Relaxed structures: F-43m AlSb(111)A on R-3m Sb2Te3(0001)

4 cells of AlSb(111)A on 4 of Sb2Te3(0001), with [01-1] along [1-210]; the film is strained by −1.8% and −1.8% in the plane and +1.0% along its normal. The learned potential PET-MAD placed the film on the substrate, for up to three pairs of terminations. DFT then relaxed up to 6 Å on each side of the interface, with the rest of the substrate held and the rest of the film rigid, and the same atoms of each slab alone.

The interface (28 Al, 52 Sb and 36 Te atoms), relaxed in r2SCAN+rVV10:
116
Lattice="8.5641 0 0 -4.2821 7.4168 0 0 0 67.2" pbc="T T F"
Te 0.005 0 6.621
Te 4.287 0 6.621
Te -2.136 3.709 6.621
Te 2.146 3.709 6.621
Sb 2.145 1.239 8.312
Sb 6.427 1.239 8.312
Sb 0.004 4.948 8.312
Sb 4.286 4.948 8.312
Te 0.002 2.474 10.284
Te 4.284 2.474 10.284
Te -2.139 6.183 10.284
Te 2.143 6.183 10.284
Sb 0 0 12.252
Sb 4.282 0 12.252
Sb -2.141 3.708 12.252
Sb 2.141 3.708 12.252
Te 2.141 1.236 13.953
Te 6.423 1.236 13.953
Te 0 4.944 13.953
Te 4.282 4.944 13.953
Te 0 2.472 16.982
Te 4.282 2.472 16.982
Te -2.141 6.181 16.982
Te 2.141 6.181 16.982
Sb 0 0 18.683
Sb 4.282 0 18.683
Sb -2.141 3.708 18.683
Sb 2.141 3.708 18.683
Te 2.141 1.236 20.657
Te 6.423 1.236 20.657
Te 0 4.944 20.657
Te 4.282 4.944 20.657
Sb 0 2.472 22.631
Sb 4.282 2.472 22.631
Sb -2.141 6.181 22.631
Sb 2.141 6.181 22.631
Te 0 0 24.332
Te 4.282 0 24.332
Te -2.141 3.708 24.332
Te 2.141 3.708 24.332
Te 2.141 1.236 27.361
Te 6.423 1.236 27.361
Te 0 4.944 27.361
Te 4.282 4.944 27.361
Sb 0 2.472 29.062
Sb 4.282 2.472 29.062
Sb -2.141 6.181 29.062
Sb 2.141 6.181 29.062
Te 4.282 -0.001 31.02
Te 8.556 0.001 31.063
Te 2.135 3.714 31.063
Te 6.417 3.711 31.07
Sb 2.081 1.269 33.003
Sb 6.483 1.272 33.007
Sb -0.003 4.872 33.008
Sb 4.29 4.939 33.007
Te 4.271 2.474 34.7
Te -2.15 6.187 34.701
Te 2.125 6.189 34.693
Te 0.003 2.469 34.801
Al 4.276 2.671 37.54
Al -2.32 6.082 37.541
Al 2.214 6.135 37.504
Sb -0.035 0.336 37.873
Sb -1.817 3.518 37.861
Sb 1.831 3.565 37.872
Sb 4.229 0.027 37.975
Al 8.54 0.006 40.541
Al 2.119 3.719 40.541
Al 6.415 3.709 40.526
Al 4.258 0.01 40.66
Sb 2.1 1.255 41.527
Sb 6.418 1.25 41.527
Sb -0.019 4.935 41.527
Sb 4.273 4.945 41.493
Al 2.115 1.247 44.181
Al 6.397 1.247 44.181
Al -0.026 4.955 44.181
Al 4.256 4.955 44.181
Sb -0.026 2.483 45.11
Sb 4.256 2.483 45.11
Sb -2.167 6.191 45.11
Sb 2.115 6.191 45.11
Al -0.026 2.483 47.778
Al 4.256 2.483 47.778
Al -2.167 6.191 47.778
Al 2.115 6.191 47.778
Sb 4.256 0.01 48.707
Sb 8.538 0.01 48.707
Sb 2.115 3.719 48.707
Sb 6.397 3.719 48.707
Al 4.256 0.011 51.375
Al 8.538 0.011 51.375
Al 2.115 3.719 51.375
Al 6.397 3.719 51.375
Sb 2.115 1.247 52.303
Sb 6.397 1.247 52.303
Sb -0.026 4.955 52.303
Sb 4.256 4.955 52.303
Al 2.115 1.247 54.971
Al 6.397 1.247 54.971
Al -0.026 4.955 54.971
Al 4.256 4.955 54.971
Sb -0.019 2.488 55.84
Sb 4.249 2.488 55.844
Sb 2.116 6.182 55.847
Sb -2.166 6.192 56.024
Al 0.128 2.58 58.486
Al 4.098 2.579 58.491
Al 2.111 6.012 58.492
Al -2.173 6.204 58.792
Sb 4.339 0.062 59.412
Sb 8.452 0.068 59.412
Sb 6.396 3.636 59.405
Sb 2.114 3.721 59.786
Al 6.395 1.259 60.544

The strained slab of F-43m AlSb(111)A alone (28 Al and 28 Sb atoms), relaxed in r2SCAN+rVV10:
56
Lattice="8.5641 0 0 -4.2821 7.4168 0 0 0 35.84" pbc="T T F"
Sb -0.028 0.336 6.568
Al 4.281 2.679 6.614
Sb -1.806 3.499 6.559
Sb 1.823 3.543 6.57
Al -2.335 6.054 6.613
Al 2.278 6.087 6.611
Sb 4.248 0.004 6.662
Al 6.42 3.7 9.246
Al 8.547 0.005 9.254
Al 2.12 3.707 9.255
Al 4.262 0.001 9.377
Sb 4.271 4.942 10.222
Sb 2.105 1.247 10.252
Sb 6.421 1.243 10.252
Sb -0.016 4.928 10.252
Al 2.118 1.234 12.905
Al 6.4 1.234 12.905
Al -0.023 4.942 12.905
Al 4.259 4.942 12.905
Sb -0.023 2.47 13.834
Sb 4.259 2.47 13.834
Sb -2.164 6.178 13.834
Sb 2.118 6.178 13.834
Al -0.023 2.47 16.502
Al 4.259 2.47 16.502
Al -2.164 6.178 16.502
Al 2.118 6.178 16.502
Sb 2.118 3.706 17.43
Sb 6.4 3.706 17.43
Sb -0.023 7.415 17.43
Sb 4.259 7.415 17.43
Al 2.118 3.706 20.098
Al 6.4 3.706 20.098
Al -0.023 7.415 20.098
Al 4.259 7.415 20.098
Sb 2.118 1.234 21.027
Sb 6.4 1.234 21.027
Sb -0.023 4.942 21.027
Sb 4.259 4.942 21.027
Al 2.118 1.234 23.695
Al 6.4 1.234 23.695
Al -0.023 4.942 23.695
Al 4.259 4.942 23.695
Sb -0.016 2.475 24.563
Sb 4.252 2.475 24.567
Sb 2.119 6.17 24.57
Sb -2.163 6.179 24.748
Al 0.131 2.568 27.21
Al 4.101 2.566 27.214
Al 2.115 5.999 27.216
Al -2.17 6.192 27.515
Sb 4.342 0.049 28.136
Sb 8.455 0.055 28.136
Sb 6.399 3.623 28.129
Sb 2.117 3.709 28.51
Al 6.398 1.246 29.268

The interface (28 Al, 52 Sb and 36 Te atoms), relaxed in r2SCAN+rVV10:
116
Lattice="8.5641 0 0 -4.2821 7.4168 0 0 0 67.2" pbc="T T F"
Te 0.005 0 6.541
Te 4.287 0 6.541
Te -2.136 3.709 6.541
Te 2.146 3.709 6.541
Sb 2.145 1.239 8.233
Sb 6.427 1.239 8.233
Sb 0.004 4.948 8.233
Sb 4.286 4.948 8.233
Te 0.002 2.474 10.205
Te 4.284 2.474 10.205
Te -2.139 6.183 10.205
Te 2.143 6.183 10.205
Sb 0 0 12.172
Sb 4.282 0 12.172
Sb -2.141 3.708 12.172
Sb 2.141 3.708 12.172
Te 2.141 1.236 13.873
Te 6.423 1.236 13.873
Te 0 4.944 13.873
Te 4.282 4.944 13.873
Te 0 2.472 16.902
Te 4.282 2.472 16.902
Te -2.141 6.181 16.902
Te 2.141 6.181 16.902
Sb 0 0 18.603
Sb 4.282 0 18.603
Sb -2.141 3.708 18.603
Sb 2.141 3.708 18.603
Te 2.141 1.236 20.577
Te 6.423 1.236 20.577
Te 0 4.944 20.577
Te 4.282 4.944 20.577
Sb 0 2.472 22.551
Sb 4.282 2.472 22.551
Sb -2.141 6.181 22.551
Sb 2.141 6.181 22.551
Te 0 0 24.252
Te 4.282 0 24.252
Te -2.141 3.708 24.252
Te 2.141 3.708 24.252
Te 2.141 1.236 27.281
Te 6.423 1.236 27.281
Te 0 4.944 27.281
Te 4.282 4.944 27.281
Sb 0 2.472 28.982
Sb 4.282 2.472 28.982
Sb -2.141 6.181 28.982
Sb 2.141 6.181 28.982
Te -2.119 3.698 30.811
Te 0.017 7.401 30.81
Te 8.538 0.012 31.123
Te 2.256 3.639 31.109
Sb 6.445 1.221 32.708
Sb -0.175 5.043 32.847
Sb 2.157 1.281 33.202
Sb 4.257 4.905 33.212
Te -0.097 2.616 34.455
Te 1.967 6.185 34.454
Sb 3.201 3.091 35.28
Te -2.651 6.47 35.33
Te 5.515 1.745 35.987
Al -3.594 6.997 37.751
Al 2.591 3.427 37.927
Al -1.791 3.184 37.983
Al 0.609 7.343 37.978
Sb 0.374 4.707 38.559
Sb 2.651 0.957 38.88
Sb 4.759 4.61 38.882
Sb 7.185 0.772 38.974
Al 0.54 4.608 41.373
Al 2.689 0.889 41.53
Al 4.834 4.606 41.531
Al 7.004 0.875 41.589
Sb 0.555 2.127 42.429
Sb 4.837 2.127 42.429
Sb -1.586 5.835 42.429
Sb 2.696 5.835 42.429
Al 0.556 2.127 45.097
Al 4.838 2.127 45.097
Al -1.585 5.835 45.097
Al 2.696 5.835 45.097
Sb -1.586 3.363 46.025
Sb 2.696 3.363 46.025
Sb -3.727 7.071 46.025
Sb 0.555 7.071 46.025
Al -1.585 3.363 48.693
Al 2.697 3.363 48.693
Al -3.727 7.071 48.693
Al 0.555 7.071 48.693
Sb 2.696 0.89 49.622
Sb 6.978 0.89 49.622
Sb 0.555 4.599 49.622
Sb 4.837 4.599 49.622
Al 2.696 0.891 52.29
Al 6.979 0.891 52.29
Al 0.555 4.599 52.29
Al 4.838 4.599 52.29
Sb 0.555 2.127 53.218
Sb 4.837 2.127 53.218
Sb -1.586 5.835 53.218
Sb 2.696 5.835 53.218
Al 0.55 2.121 55.894
Al 4.832 2.136 55.879
Al -1.599 5.846 55.895
Al 2.699 5.849 55.894
Sb -1.581 3.372 56.823
Sb 2.683 3.376 56.825
Sb -3.731 7.076 56.807
Sb 0.551 7.073 56.824
Al 4.836 0.294 59.42
Al 6.425 3.044 59.417
Al 3.24 3.052 59.419
Al -3.733 7.074 59.483
Sb 2.633 0.859 60.692
Sb 7.036 0.857 60.699
Sb 4.836 4.67 60.691

The strained slab of F-43m AlSb(111)A alone (28 Al and 28 Sb atoms), relaxed in r2SCAN+rVV10:
56
Lattice="8.5641 0 0 -4.2821 7.4168 0 0 0 38.4" pbc="T T F"
Sb 0.609 4.556 6.733
Al -1.151 3.534 8.673
Al 2.363 3.543 8.675
Al 0.614 6.591 8.673
Al -3.676 7.03 9.347
Sb 2.861 0.91 9.484
Sb 6.914 0.916 9.484
Sb 4.892 4.429 9.484
Sb 0.605 4.558 10.331
Al 2.761 0.871 12.277
Al 6.989 0.872 12.28
Al 4.876 4.535 12.277
Al 0.593 4.565 12.822
Sb 0.592 2.094 13.333
Sb 4.874 2.094 13.333
Sb -1.549 5.802 13.333
Sb 2.733 5.802 13.333
Al 0.592 2.094 16.001
Al 4.874 2.094 16.001
Al -1.549 5.802 16.001
Al 2.733 5.802 16.001
Sb -1.549 3.33 16.929
Sb 2.733 3.33 16.929
Sb -3.69 7.038 16.929
Sb 0.592 7.038 16.929
Al -1.549 3.33 19.597
Al 2.733 3.33 19.597
Al -3.69 7.038 19.597
Al 0.592 7.038 19.597
Sb 2.733 0.858 20.526
Sb 7.015 0.858 20.526
Sb 0.592 4.566 20.526
Sb 4.874 4.566 20.526
Al 2.733 0.858 23.194
Al 7.015 0.858 23.194
Al 0.592 4.566 23.194
Al 4.874 4.566 23.194
Sb 0.592 2.094 24.123
Sb 4.874 2.094 24.123
Sb -1.549 5.802 24.123
Sb 2.733 5.802 24.123
Al 0.587 2.088 26.798
Al 4.868 2.103 26.783
Al -1.562 5.813 26.799
Al 2.736 5.816 26.798
Sb -1.545 3.339 27.727
Sb 2.719 3.343 27.729
Sb -3.695 7.043 27.712
Sb 0.587 7.04 27.728
Al 4.873 0.261 30.324
Al 3.276 3.019 30.323
Al 6.461 3.011 30.321
Al -3.697 7.041 30.387
Sb 2.669 0.826 31.596
Sb 7.073 0.824 31.603
Sb 4.872 4.638 31.596
